Relaxed structures from a DFT study of these cases:
- HfCl4 adsorbed on a full inhibitor layer of 1,2-ethanedithiol (bound by ethanedithiol + NH2* → C2H5S2* + NH3; 3.4 per nm²) on amorphous Si3N4 with 4.3 NH2 and 4.3 NH per nm²
- the reaction [C2H4S2]H* + HfCl4 → [C2H4S2]HfCl3* + HCl at a full inhibitor layer of 1,2-ethanedithiol (bound by ethanedithiol + NH2* → C2H5S2* + NH3; 3.4 per nm²) on amorphous Si3N4 with 4.3 NH2 and 4.3 NH per nm²
- the reaction N-H* + HfCl4 → N-HfCl3* + HCl at a full inhibitor layer of 1,2-ethanedithiol (bound by ethanedithiol + NH2* → C2H5S2* + NH3; 3.4 per nm²) on amorphous Si3N4 with 4.3 NH2 and 4.3 NH per nm²
- HfCl4 adsorbed on a full inhibitor layer of 1,2-ethanedithiol (bound by ethanedithiol + NH2* → C2H5S2* + NH3; 3.4 per nm²), less one molecule per cell, on amorphous Si3N4 with 4.3 NH2 and 4.3 NH per nm²
- the reaction [C2H4S2]H* + HfCl4 → [C2H4S2]HfCl3* + HCl at a full inhibitor layer of 1,2-ethanedithiol (bound by ethanedithiol + NH2* → C2H5S2* + NH3; 3.4 per nm²), less one molecule per cell, on amorphous Si3N4 with 4.3 NH2 and 4.3 NH per nm²
- the reaction N-H* + HfCl4 → N-HfCl3* + HCl at a full inhibitor layer of 1,2-ethanedithiol (bound by ethanedithiol + NH2* → C2H5S2* + NH3; 3.4 per nm²), less one molecule per cell, on amorphous Si3N4 with 4.3 NH2 and 4.3 NH per nm²

They can include metastable forms and reference structures, such as a clean host or a free molecule. Learned potentials proposed many of the starting structures, and made any amorphous part.

A slab (C6H37N43S6Si31), relaxed in r2SCAN+rVV10 with the first 39 atoms held:
123
Lattice="10.7284 0 0 0.5929 10.8538 0 0 0 25" pbc="T T F"
H 2.188 4.547 6
H 5.754 2.33 6.18
H 10.494 4.261 6.169
H 3.997 7.335 6.398
H 6.981 8.052 6.418
H 3.483 2.948 6.589
H 6.258 10.457 6.727
H 5.228 4.859 6.786
Si 1.007 4.577 6.898
H 1.956 8.568 7.009
H 10.335 1.802 7.179
N 3.734 6.919 7.282
Si 5.192 1.868 7.478
N 3.711 2.662 7.536
N 8.811 6.255 7.483
H 2.967 10.382 7.474
N 5.474 0.144 7.553
H 8.732 0.884 7.606
H 11.187 8.916 7.608
N 0.959 6.191 7.706
Si 7.428 7.49 7.714
N 8.138 0.096 7.828
Si 4.791 5.75 7.882
Si 2.231 7.385 7.867
N 10.335 8.554 8.019
N 1.193 3.546 8.275
Si 10.277 6.88 8.401
N 3.258 10.443 8.433
Si 10.619 2.415 8.501
N 6.178 6.616 8.522
Si 6.697 0.455 8.707
N 6.376 2.136 8.839
Si 2.889 3.427 8.774
Si 9.291 9.658 8.783
Si 8.696 4.95 8.914
N 7.897 8.588 8.904
N 9.094 3.269 8.985
N 3.942 4.813 9.137
N 2.371 7.853 9.543
Si 2.253 0.793 9.617
N 0.53 1.139 9.569
Si 3.486 9.259 9.63
Si 7.501 3.031 9.844
N 9.802 5.955 9.778
N 7.272 4.742 9.884
N 3.071 2.26 9.997
N 4.98 8.627 10.014
Si 6.639 8.916 10.041
Si 6.425 6.197 10.214
N 9.637 10.502 10.326
N 7.093 10.531 10.352
Si 3.932 5.087 10.826
N 3.42 10.557 10.806
Si 10.511 0.273 10.91
Si 1.968 7.058 11.095
N 7.047 7.584 11.095
N 5.016 6.281 11.246
N 2.305 5.332 11.277
Si 10.04 5.75 11.435
N 7.797 2.5 11.469
Si 8.408 10.313 11.524
Si 3.654 2.444 11.62
N 4.636 3.784 11.605
Si 4.699 7.936 11.623
N 0.956 9.689 11.621
N 11.105 7.063 11.707
N 10.521 4.119 11.815
N 3.033 7.979 12.138
N 4.739 1.266 12.238
N 10.478 1.358 12.292
Si 9.434 2.778 12.301
Si 4.381 10.701 12.251
Si 1.438 4.241 12.359
Si 10.639 8.558 12.412
N 8.956 8.845 12.399
Si 6.454 1.783 12.545
H 5.112 3.987 12.483
N 8.749 6.021 12.514
Si 7.913 7.486 12.548
N 2.206 2.692 12.569
N 5.267 9.272 12.59
Si 2.138 9.343 12.829
N 7.317 0.348 12.877
H 8.55 5.312 13.209
Si 1.284 1.378 13.27
N 2.941 10.806 13.309
H 5.602 9.126 13.536
H 7.822 0.243 13.751
N 6.232 2.895 13.816
N 9.067 3.212 13.936
N 0.87 8.742 13.871
H 7.027 3.428 14.143
H 3.761 5.175 14.184
S 1.349 5.121 14.331
H 9.838 3.702 14.384
S 6.836 7.292 14.434
H 5.551 2.727 14.542
H 1.024 7.939 14.472
H 8.806 2.453 14.56
H 3.164 3.631 14.848
H 7.278 9.939 14.842
C 3.054 4.716 14.881
H 9.074 7.93 15.09
H 10.056 10.038 15.15
S 0.861 1.755 15.352
H 3.515 0.565 15.516
C 8.09 8.077 15.536
H 1.791 10.224 15.573
C 7.775 9.554 15.731
H 4.095 8.894 15.76
H 5.655 5.383 15.952
S 9.238 10.588 16.079
C 1.483 0.231 16.171
C 3.298 5.227 16.285
H 3.198 6.312 16.348
C 2.98 0.267 16.416
H 8.068 7.524 16.475
H 7.093 9.7 16.569
S 4.943 4.721 16.886
H 2.589 4.783 16.985
S 4.198 9.493 16.962
H 0.936 0.176 17.113
H 3.237 0.966 17.213

A slab (C6Cl4H37HfN43S6Si31), relaxed in r2SCAN+rVV10 with the first 39 atoms held:
128
Lattice="10.7284 0 0 0.5929 10.8538 0 0 0 27.5" pbc="T T F"
H 2.188 4.547 6
H 5.754 2.33 6.18
H 10.494 4.261 6.169
H 3.997 7.335 6.398
H 6.981 8.052 6.417
H 3.483 2.948 6.589
H 6.258 10.457 6.727
H 5.228 4.859 6.786
Si 1.007 4.577 6.898
H 1.956 8.568 7.009
H 10.335 1.802 7.178
N 3.734 6.919 7.282
Si 5.192 1.868 7.478
N 3.711 2.662 7.536
N 8.811 6.255 7.483
H 2.967 10.382 7.474
N 5.474 0.144 7.553
H 8.732 0.884 7.605
H 11.187 8.916 7.608
N 0.959 6.191 7.706
Si 7.428 7.49 7.714
N 8.138 0.096 7.828
Si 4.791 5.75 7.882
Si 2.231 7.385 7.867
N 10.335 8.554 8.019
N 1.193 3.546 8.275
Si 10.277 6.88 8.401
N 3.258 10.443 8.433
Si 10.619 2.415 8.501
N 6.178 6.616 8.522
Si 6.697 0.455 8.707
N 6.376 2.136 8.839
Si 2.889 3.427 8.774
Si 9.291 9.658 8.783
Si 8.696 4.95 8.914
N 7.897 8.588 8.904
N 9.094 3.269 8.985
N 3.942 4.813 9.137
N 2.371 7.853 9.543
Si 2.246 0.799 9.609
N 0.527 1.144 9.578
Si 3.47 9.265 9.641
N 9.8 5.96 9.779
Si 7.51 3.022 9.859
N 7.272 4.732 9.891
N 3.074 2.261 9.989
N 4.97 8.651 10.029
Si 6.628 8.902 10.024
Si 6.427 6.194 10.219
N 7.088 10.517 10.342
N 9.641 10.531 10.325
Si 3.926 5.103 10.821
N 3.392 10.573 10.807
Si 10.521 0.282 10.932
Si 1.956 7.083 11.113
N 7.039 7.591 11.082
N 5.01 6.293 11.233
N 2.302 5.353 11.281
Si 10.022 5.772 11.443
N 7.794 2.451 11.499
Si 8.41 10.295 11.473
Si 3.64 2.46 11.609
N 4.633 3.795 11.601
Si 4.709 7.948 11.639
N 11.089 7.08 11.732
N 0.936 9.692 11.652
N 10.525 4.148 11.831
N 3.037 8 12.148
N 4.717 1.279 12.228
N 10.468 1.369 12.312
Si 1.443 4.252 12.347
Si 4.336 10.721 12.252
Si 9.463 2.824 12.4
N 8.915 8.863 12.395
Si 6.403 1.851 12.522
N 2.194 2.696 12.545
H 5.085 4.015 12.489
N 8.685 6.01 12.471
Si 10.611 8.571 12.468
Si 7.867 7.487 12.567
N 5.265 9.313 12.611
N 7.18 0.3 12.905
Si 2.116 9.338 12.873
H 7.064 10.476 13.222
Si 1.275 1.387 13.256
H 8.661 5.422 13.298
N 2.921 10.813 13.325
H 5.285 9.084 13.601
H 7.853 0.325 13.806
N 6.236 2.924 13.821
N 0.86 8.747 13.895
N 9.174 3.198 14.031
H 7.067 3.41 14.144
H 3.841 4.808 14.075
S 1.47 5.132 14.337
S 6.601 7.174 14.278
H 8.776 2.35 14.482
H 5.625 2.701 14.597
H 0.942 8.005 14.579
C 3.165 4.684 14.923
H 3.145 3.638 15.228
H 6.046 10.12 15.2
S 1.1 1.95 15.323
Cl 8.58 0.263 15.396
H 8.071 8.71 15.487
Cl 9.572 6.263 15.748
H 3.745 6.61 15.74
C 7.093 8.277 15.69
H 0.972 10.546 15.722
Hf 10.052 3.944 15.83
H 5.933 5.203 15.839
H 3.534 10.648 15.888
C 6.06 9.348 15.977
C 3.59 5.581 16.069
H 5.06 8.913 16.065
C 0.927 0.413 16.326
H 7.176 7.595 16.535
H 1.886 8.616 16.807
C 2.883 10.775 16.752
S 5.092 4.923 16.852
H 2.839 5.58 16.859
Cl 8.199 3.307 17.099
H 0.3 0.693 17.171
H 7.471 10.809 17.163
H 2.775 0.615 17.441
S 6.361 10.156 17.573
Cl 0.833 4.013 17.698
S 2.728 9.211 17.671

A slab (C6Cl3H36HfN43S6Si31), relaxed in r2SCAN+rVV10 with the first 39 atoms held:
126
Lattice="10.7284 0 0 0.5929 10.8538 0 0 0 27.5" pbc="T T F"
H 2.188 4.547 6
H 5.754 2.33 6.18
H 10.494 4.261 6.169
H 3.997 7.335 6.398
H 6.981 8.052 6.417
H 3.483 2.948 6.589
H 6.258 10.457 6.727
H 5.228 4.859 6.786
Si 1.007 4.577 6.898
H 1.956 8.568 7.009
H 10.335 1.802 7.178
N 3.734 6.919 7.282
Si 5.192 1.868 7.478
N 3.711 2.662 7.536
N 8.811 6.255 7.483
H 2.967 10.382 7.474
N 5.474 0.144 7.553
H 8.732 0.884 7.605
H 11.187 8.916 7.608
N 0.959 6.191 7.706
Si 7.428 7.49 7.714
N 8.138 0.096 7.828
Si 4.791 5.75 7.882
Si 2.231 7.385 7.867
N 10.335 8.554 8.019
N 1.193 3.546 8.275
Si 10.277 6.88 8.401
N 3.258 10.443 8.433
Si 10.619 2.415 8.501
N 6.178 6.616 8.522
Si 6.697 0.455 8.707
N 6.376 2.136 8.839
Si 2.889 3.427 8.774
Si 9.291 9.658 8.783
Si 8.696 4.95 8.914
N 7.897 8.588 8.904
N 9.094 3.269 8.985
N 3.942 4.813 9.137
N 2.371 7.853 9.543
Si 2.251 0.797 9.612
N 0.529 1.138 9.571
Si 3.486 9.262 9.631
N 9.802 5.956 9.78
Si 7.504 3.026 9.853
N 7.273 4.736 9.885
N 3.071 2.263 9.999
N 4.981 8.635 10.011
Si 6.642 8.915 10.039
Si 6.434 6.198 10.212
N 7.098 10.53 10.348
N 9.637 10.508 10.333
Si 3.937 5.097 10.823
N 3.413 10.566 10.802
Si 10.516 0.266 10.914
Si 1.957 7.07 11.103
N 7.065 7.581 11.073
N 5.021 6.288 11.237
N 2.31 5.341 11.292
Si 10.023 5.755 11.44
N 7.8 2.476 11.485
Si 8.409 10.332 11.529
Si 3.674 2.447 11.614
N 4.644 3.794 11.598
Si 4.701 7.939 11.62
N 0.946 9.682 11.638
N 11.094 7.062 11.729
N 10.525 4.125 11.816
N 3.036 7.98 12.143
N 4.746 1.271 12.244
Si 4.378 10.711 12.239
N 10.5 1.358 12.295
Si 1.441 4.226 12.326
Si 9.449 2.788 12.357
Si 10.621 8.561 12.447
N 8.931 8.857 12.423
H 5.135 3.995 12.468
N 8.699 6.002 12.489
Si 6.466 1.792 12.567
N 2.225 2.694 12.57
Si 7.891 7.489 12.55
N 5.282 9.292 12.559
Si 2.133 9.333 12.844
N 7.385 0.396 12.913
Si 1.299 1.367 13.219
H 8.657 5.397 13.302
N 2.945 10.798 13.306
H 5.459 9.091 13.535
H 7.852 10.69 13.744
N 6.201 2.909 13.833
N 0.876 8.735 13.883
N 9.171 3.171 13.998
H 6.964 3.466 14.194
H 3.728 4.665 14.172
S 1.363 5.099 14.333
S 6.659 7.252 14.309
H 8.603 2.422 14.403
H 5.513 2.708 14.545
H 1.012 7.951 14.511
C 3.045 4.744 15.02
H 8.054 9.048 15.172
H 5.668 10.028 15.165
S 1.094 1.826 15.329
H 3.653 6.785 15.412
H 11.016 10.698 15.445
H 2.998 3.788 15.54
C 7.193 8.501 15.564
Hf 10.091 3.836 15.797
H 2.642 9.877 15.78
H 5.823 5.454 15.903
C 3.468 5.857 15.958
Cl 9.333 6.072 15.956
C 6.057 9.419 15.983
C 0.371 0.332 16.149
H 7.534 7.926 16.423
H 5.229 8.825 16.379
H 6.82 0.416 16.639
H 0.471 8.451 16.601
C 2.049 10.241 16.617
H 2.699 6.05 16.707
S 4.939 5.381 16.916
H 10.528 0.722 16.99
Cl 8.438 2.64 17.004
S 6.547 10.52 17.343
H 2.721 10.741 17.318
Cl 0.896 4.049 17.639
S 1.327 8.858 17.555

A slab (C6Cl4H37HfN43S6Si31), relaxed in r2SCAN+rVV10 with the first 39 atoms held:
128
Lattice="10.7284 0 0 0.5929 10.8538 0 0 0 27.5" pbc="T T F"
H 2.188 4.547 6
H 5.754 2.33 6.18
H 10.494 4.261 6.169
H 3.997 7.335 6.398
H 6.981 8.052 6.417
H 3.483 2.948 6.589
H 6.258 10.457 6.727
H 5.228 4.859 6.786
Si 1.007 4.577 6.898
H 1.956 8.568 7.009
H 10.335 1.802 7.178
N 3.734 6.919 7.282
Si 5.192 1.868 7.478
N 3.711 2.662 7.536
N 8.811 6.255 7.483
H 2.967 10.382 7.474
N 5.474 0.144 7.553
H 8.732 0.884 7.605
H 11.187 8.916 7.608
N 0.959 6.191 7.706
Si 7.428 7.49 7.714
N 8.138 0.096 7.828
Si 4.791 5.75 7.882
Si 2.231 7.385 7.867
N 10.335 8.554 8.019
N 1.193 3.546 8.275
Si 10.277 6.88 8.401
N 3.258 10.443 8.433
Si 10.619 2.415 8.501
N 6.178 6.616 8.522
Si 6.697 0.455 8.707
N 6.376 2.136 8.839
Si 2.889 3.427 8.774
Si 9.291 9.658 8.783
Si 8.696 4.95 8.914
N 7.897 8.588 8.904
N 9.094 3.269 8.985
N 3.942 4.813 9.137
N 2.371 7.853 9.543
Si 2.26 0.795 9.613
N 0.539 1.136 9.553
Si 3.487 9.26 9.631
Si 7.499 3.029 9.839
N 9.801 5.954 9.78
N 7.275 4.741 9.895
N 3.065 2.266 10.006
N 4.983 8.635 10.02
Si 6.643 8.919 10.043
Si 6.424 6.2 10.218
N 7.1 10.534 10.343
N 9.642 10.526 10.314
Si 3.925 5.092 10.826
N 3.429 10.562 10.801
Si 10.522 0.273 10.891
Si 1.965 7.069 11.099
N 7.04 7.59 11.103
N 5.011 6.285 11.241
N 2.299 5.339 11.284
Si 10.035 5.766 11.441
N 7.79 2.464 11.461
Si 8.421 10.35 11.515
Si 3.643 2.449 11.631
N 4.621 3.792 11.615
Si 4.7 7.94 11.627
N 0.965 9.704 11.627
N 11.1 7.08 11.703
N 10.514 4.134 11.836
N 3.035 7.986 12.141
N 10.478 1.375 12.248
N 4.73 1.271 12.252
Si 9.427 2.776 12.291
Si 4.376 10.703 12.252
Si 1.433 4.255 12.373
Si 10.64 8.579 12.413
N 8.96 8.871 12.36
Si 6.45 1.785 12.546
H 5.097 3.996 12.494
N 8.746 6.045 12.523
Si 7.919 7.519 12.55
N 2.201 2.701 12.599
N 5.274 9.276 12.603
N 7.374 0.396 12.905
Si 2.138 9.344 12.85
Si 1.243 1.368 13.239
H 8.53 5.326 13.202
N 2.937 10.823 13.298
H 5.523 9.142 13.58
H 7.782 10.667 13.711
N 6.204 2.936 13.796
N 9.056 3.198 13.924
N 0.872 8.731 13.87
H 7.034 3.417 14.129
S 1.344 5.178 14.339
H 9.81 3.683 14.404
H 3.7 5.715 14.419
H 1.038 7.901 14.43
H 8.733 2.457 14.535
H 3.414 3.963 14.489
S 6.928 7.474 14.47
H 5.649 2.599 14.573
H 3.396 1.761 14.771
C 3.081 4.931 14.865
H 9.283 7.115 15.016
H 8.963 9.619 15.117
S 0.603 1.589 15.28
C 8.437 7.561 15.543
C 3.291 1.541 15.832
H 5.529 4.903 15.765
H 2.66 10.612 15.774
Cl 3.777 8.274 16.037
C 8.74 8.986 15.976
C 2.011 0.785 16.12
H 11.082 9.193 16.125
H 4.517 9.335 16.241
S 4.807 0.576 16.265
H 3.294 2.486 16.372
C 3.18 4.979 16.378
H 8.219 6.93 16.405
H 7.889 9.41 16.513
H 2.901 5.955 16.773
H 2.541 4.232 16.852
S 4.899 4.647 16.928
S 10.167 9.066 17.106
H 1.774 0.794 17.185
Cl 7.679 3.174 17.174
Hf 5.707 2.093 17.919
Cl 6.779 0.483 19.184
Cl 3.987 2.716 19.384

A slab (C6Cl3H36HfN43S6Si31), relaxed in r2SCAN+rVV10 with the first 39 atoms held:
126
Lattice="10.7284 0 0 0.5929 10.8538 0 0 0 27.5" pbc="T T F"
H 2.188 4.547 6
H 5.754 2.33 6.18
H 10.494 4.261 6.169
H 3.997 7.335 6.398
H 6.981 8.052 6.417
H 3.483 2.948 6.589
H 6.258 10.457 6.727
H 5.228 4.859 6.786
Si 1.007 4.577 6.898
H 1.956 8.568 7.009
H 10.335 1.802 7.178
N 3.734 6.919 7.282
Si 5.192 1.868 7.478
N 3.711 2.662 7.536
N 8.811 6.255 7.483
H 2.967 10.382 7.474
N 5.474 0.144 7.553
H 8.732 0.884 7.605
H 11.187 8.916 7.608
N 0.959 6.191 7.706
Si 7.428 7.49 7.714
N 8.138 0.096 7.828
Si 4.791 5.75 7.882
Si 2.231 7.385 7.867
N 10.335 8.554 8.019
N 1.193 3.546 8.275
Si 10.277 6.88 8.401
N 3.258 10.443 8.433
Si 10.619 2.415 8.501
N 6.178 6.616 8.522
Si 6.697 0.455 8.707
N 6.376 2.136 8.839
Si 2.889 3.427 8.774
Si 9.291 9.658 8.783
Si 8.696 4.95 8.914
N 7.897 8.588 8.904
N 9.094 3.269 8.985
N 3.942 4.813 9.137
N 2.371 7.853 9.543
Si 2.262 0.797 9.614
N 0.54 1.139 9.556
Si 3.487 9.26 9.63
Si 7.499 3.027 9.845
N 9.798 5.957 9.779
N 7.276 4.74 9.897
N 3.071 2.265 10.004
N 4.984 8.634 10.018
Si 6.643 8.92 10.042
Si 6.424 6.198 10.217
N 7.099 10.534 10.344
N 9.641 10.535 10.314
Si 3.926 5.089 10.825
N 3.43 10.561 10.8
Si 10.523 0.279 10.894
Si 1.967 7.062 11.096
N 7.037 7.59 11.102
N 5.011 6.283 11.241
N 2.299 5.334 11.281
Si 10.033 5.762 11.44
N 7.79 2.461 11.469
Si 8.421 10.354 11.514
Si 3.646 2.45 11.633
N 4.63 3.788 11.607
Si 4.704 7.94 11.624
N 0.963 9.701 11.615
N 11.101 7.075 11.698
N 10.506 4.127 11.82
N 3.037 7.983 12.137
N 4.731 1.272 12.26
N 10.485 1.371 12.261
Si 9.429 2.772 12.294
Si 4.378 10.703 12.25
Si 1.425 4.25 12.366
Si 10.643 8.576 12.404
N 8.965 8.87 12.352
H 5.118 3.995 12.477
N 8.749 6.05 12.529
Si 7.921 7.523 12.544
Si 6.449 1.781 12.567
N 2.203 2.703 12.593
N 5.272 9.275 12.602
Si 2.139 9.346 12.829
N 7.376 0.39 12.909
Si 1.259 1.372 13.247
H 8.52 5.324 13.197
N 2.935 10.818 13.293
H 5.514 9.158 13.583
H 7.796 10.66 13.719
N 6.212 2.923 13.815
N 9.066 3.193 13.933
N 0.883 8.725 13.863
H 3.716 5.191 14.113
H 7.009 3.44 14.16
S 1.308 5.165 14.318
H 9.828 3.681 14.399
H 1.052 7.873 14.392
H 8.767 2.435 14.534
H 5.515 2.768 14.529
S 6.918 7.501 14.46
C 3.022 4.824 14.874
H 3.519 1.481 14.994
H 3.136 3.745 14.968
H 9.162 9.517 15.011
H 9.226 7.006 15.083
S 0.696 1.628 15.314
C 8.409 7.557 15.555
H 2.453 10.413 15.698
H 5.642 5.648 15.834
C 8.816 8.98 15.894
C 3.348 1.099 16
C 1.934 0.555 16.128
H 3.196 6.598 16.103
C 3.29 5.515 16.193
H 11.15 9.053 16.207
S 5.24 10.638 16.157
H 7.978 9.524 16.328
H 8.12 7.014 16.456
H 3.56 1.89 16.721
S 4.938 5.097 16.846
H 2.586 5.185 16.96
S 10.164 9.012 17.121
H 1.615 0.509 17.173
Cl 2.909 8.425 18.306
Hf 4.845 9.695 18.313
Cl 6.723 8.451 18.8
Cl 3.94 0.629 19.734

A slab (C6H37N43S6Si31), relaxed in r2SCAN+rVV10 with the first 39 atoms held:
123
Lattice="10.7284 0 0 0.5929 10.8538 0 0 0 25" pbc="T T F"
H 2.188 4.547 6
H 5.754 2.33 6.18
H 10.494 4.261 6.169
H 3.997 7.335 6.398
H 6.981 8.052 6.418
H 3.483 2.948 6.589
H 6.258 10.457 6.727
H 5.228 4.859 6.786
Si 1.007 4.577 6.898
H 1.956 8.568 7.009
H 10.335 1.802 7.179
N 3.734 6.919 7.282
Si 5.192 1.868 7.478
N 3.711 2.662 7.536
N 8.811 6.255 7.483
H 2.967 10.382 7.474
N 5.474 0.144 7.553
H 8.732 0.884 7.606
H 11.187 8.916 7.608
N 0.959 6.191 7.706
Si 7.428 7.49 7.714
N 8.138 0.096 7.828
Si 4.791 5.75 7.882
Si 2.231 7.385 7.867
N 10.335 8.554 8.019
N 1.193 3.546 8.275
Si 10.277 6.88 8.401
N 3.258 10.443 8.433
Si 10.619 2.415 8.501
N 6.178 6.616 8.522
Si 6.697 0.455 8.707
N 6.376 2.136 8.839
Si 2.889 3.427 8.774
Si 9.291 9.658 8.783
Si 8.696 4.95 8.914
N 7.897 8.588 8.904
N 9.094 3.269 8.985
N 3.942 4.813 9.137
N 2.371 7.853 9.543
Si 2.255 0.796 9.616
N 0.534 1.145 9.572
Si 3.483 9.262 9.637
Si 7.496 3.028 9.841
N 9.8 5.952 9.776
N 7.275 4.741 9.897
N 3.074 2.262 9.997
N 4.982 8.649 10.044
Si 6.645 8.913 10.044
Si 6.422 6.2 10.216
N 7.102 10.528 10.347
N 9.643 10.527 10.323
Si 3.929 5.093 10.822
N 3.41 10.563 10.809
Si 10.524 0.276 10.915
Si 1.964 7.072 11.098
N 7.048 7.581 11.093
N 5.006 6.29 11.233
N 2.305 5.343 11.278
Si 10.035 5.762 11.436
N 7.786 2.454 11.461
Si 8.42 10.329 11.518
Si 3.668 2.45 11.614
N 4.651 3.791 11.593
Si 4.697 7.938 11.644
N 0.952 9.692 11.625
N 11.095 7.08 11.684
N 10.514 4.118 11.804
N 4.736 1.256 12.227
N 3.027 7.988 12.15
N 10.502 1.368 12.302
Si 9.428 2.771 12.278
Si 1.434 4.254 12.347
Si 4.365 10.701 12.256
Si 10.626 8.564 12.413
N 8.942 8.847 12.37
Si 6.45 1.756 12.55
H 5.104 4.015 12.476
N 8.755 6.032 12.535
N 2.233 2.721 12.577
Si 7.901 7.488 12.557
N 5.267 9.27 12.64
N 7.388 0.378 12.907
Si 2.121 9.351 12.851
H 8.544 5.255 13.152
Si 1.309 1.412 13.27
N 2.933 10.813 13.322
H 5.297 9.119 13.646
H 7.854 10.665 13.739
N 6.152 2.843 13.839
N 8.995 3.256 13.882
N 0.849 8.749 13.868
H 3.504 6.06 14.204
H 6.889 3.382 14.262
S 1.259 5.204 14.27
H 8.571 2.516 14.43
H 9.831 3.524 14.398
S 6.741 7.403 14.391
H 5.405 2.621 14.479
H 1.022 7.994 14.525
H 3.476 4.313 14.561
H 9.325 0.6 14.661
H 7.645 5.176 14.811
C 3.009 5.277 14.785
S 1.039 1.972 15.327
H 9.576 6.731 15.319
C 7.509 6.077 15.404
H 9.705 9.104 15.41
H 1.29 10.439 15.638
C 9.482 0.526 15.738
C 0.237 0.486 16.041
C 8.813 6.492 16.062
H 9.017 1.388 16.221
H 6.758 5.859 16.166
H 10.222 4.556 16.262
C 3.118 5.561 16.273
S 9.156 9.927 16.32
H 4.175 5.637 16.541
H 8.657 7.368 16.69
S 2.37 7.138 16.803
H 2.682 4.753 16.861
H 1.131 6.655 17.031
H 0.43 0.528 17.113
S 9.48 5.209 17.177

A slab (C6Cl4H37HfN43S6Si31), relaxed in r2SCAN+rVV10 with the first 39 atoms held:
128
Lattice="10.7284 0 0 0.5929 10.8538 0 0 0 27.5" pbc="T T F"
H 2.188 4.547 6
H 5.754 2.33 6.18
H 10.494 4.261 6.169
H 3.997 7.335 6.398
H 6.981 8.052 6.417
H 3.483 2.948 6.589
H 6.258 10.457 6.727
H 5.228 4.859 6.786
Si 1.007 4.577 6.898
H 1.956 8.568 7.009
H 10.335 1.802 7.178
N 3.734 6.919 7.282
Si 5.192 1.868 7.478
N 3.711 2.662 7.536
N 8.811 6.255 7.483
H 2.967 10.382 7.474
N 5.474 0.144 7.553
H 8.732 0.884 7.605
H 11.187 8.916 7.608
N 0.959 6.191 7.706
Si 7.428 7.49 7.714
N 8.138 0.096 7.828
Si 4.791 5.75 7.882
Si 2.231 7.385 7.867
N 10.335 8.554 8.019
N 1.193 3.546 8.275
Si 10.277 6.88 8.401
N 3.258 10.443 8.433
Si 10.619 2.415 8.501
N 6.178 6.616 8.522
Si 6.697 0.455 8.707
N 6.376 2.136 8.839
Si 2.889 3.427 8.774
Si 9.291 9.658 8.783
Si 8.696 4.95 8.914
N 7.897 8.588 8.904
N 9.094 3.269 8.985
N 3.942 4.813 9.137
N 2.371 7.853 9.543
Si 2.258 0.797 9.615
N 0.538 1.144 9.563
Si 3.485 9.261 9.635
Si 7.496 3.029 9.839
N 9.801 5.952 9.779
N 7.275 4.742 9.897
N 3.064 2.268 10.007
N 4.984 8.643 10.039
Si 6.646 8.915 10.044
Si 6.421 6.199 10.216
N 7.101 10.53 10.346
N 9.642 10.533 10.315
Si 3.926 5.089 10.824
N 3.425 10.563 10.801
Si 10.524 0.276 10.902
Si 1.966 7.069 11.1
N 7.044 7.583 11.096
N 5.007 6.285 11.236
N 2.302 5.338 11.284
Si 10.04 5.766 11.441
N 7.784 2.465 11.461
Si 8.422 10.341 11.515
Si 3.657 2.445 11.628
N 4.636 3.788 11.604
Si 4.697 7.936 11.638
N 0.966 9.696 11.608
N 11.1 7.081 11.694
N 10.516 4.123 11.82
N 3.031 7.984 12.148
N 4.741 1.257 12.23
N 10.491 1.369 12.281
Si 9.426 2.774 12.279
N 8.954 8.859 12.35
Si 4.375 10.698 12.25
Si 1.435 4.248 12.364
Si 10.636 8.579 12.404
Si 6.45 1.766 12.548
H 5.092 4.004 12.488
N 8.763 6.047 12.544
Si 7.915 7.508 12.547
N 2.226 2.707 12.611
N 5.272 9.263 12.638
Si 2.131 9.355 12.845
N 7.391 0.389 12.903
H 8.512 5.265 13.139
Si 1.282 1.384 13.265
N 2.948 10.813 13.306
H 5.295 9.121 13.645
N 6.163 2.874 13.825
H 7.878 10.698 13.751
N 8.987 3.249 13.889
N 0.853 8.774 13.857
H 3.642 5.793 14.117
H 6.906 3.451 14.188
S 1.308 5.191 14.297
H 8.538 2.502 14.408
H 9.82 3.503 14.42
S 6.809 7.477 14.416
H 5.483 2.615 14.524
H 1.019 8.023 14.515
H 9.559 0.553 14.611
H 3.426 4.119 14.695
C 3.066 5.148 14.787
H 7.968 5.421 15.049
H 9.812 7.083 15.032
S 0.794 1.777 15.314
C 7.814 6.401 15.504
C 10.085 0.645 15.561
H 11.038 10.509 15.835
C 9.141 7.028 15.89
C 3.224 5.598 16.226
H 9.022 8.028 16.308
H 7.181 6.27 16.384
S 2.672 7.347 16.423
H 9.002 2.287 16.477
H 4.278 5.58 16.512
S 7.51 0.47 16.624
C 9.175 1.221 16.635
H 2.665 4.942 16.896
S 10.029 5.964 17.086
H 8.411 10.202 17.293
H 9.606 1.116 17.63
H 9.156 6.101 18.104
Cl 6.098 8.174 18.096
Hf 1.388 7.316 18.441
Cl 10.582 9.09 18.511
H 4.951 8.233 18.701
Cl 1.172 5.281 19.583
Cl 2.977 8.274 19.904
